Relaxed crystal structures

MgAl2S4 (Fd-3m), relaxed in HSE06:
{"group": "Fd-3m", "origin": 2, "cell": {"a": 10.17}, "sites": [["Mg", "8a", 0.125, 0.125, 0.125], ["Al", "16d", 0.5, 0.5, 0.5], ["S", "32e", 0.2621, 0.2621, 0.2621]]}

Zn2SiS4 (Fd-3m), relaxed in HSE06:
{"group": "Fd-3m", "origin": 2, "cell": {"a": 10.01}, "sites": [["Si", "8a", 0.125, 0.125, 0.125], ["Zn", "16d", 0.5, 0.5, 0.5], ["S", "32e", 0.2499, 0.2499, 0.2499]]}
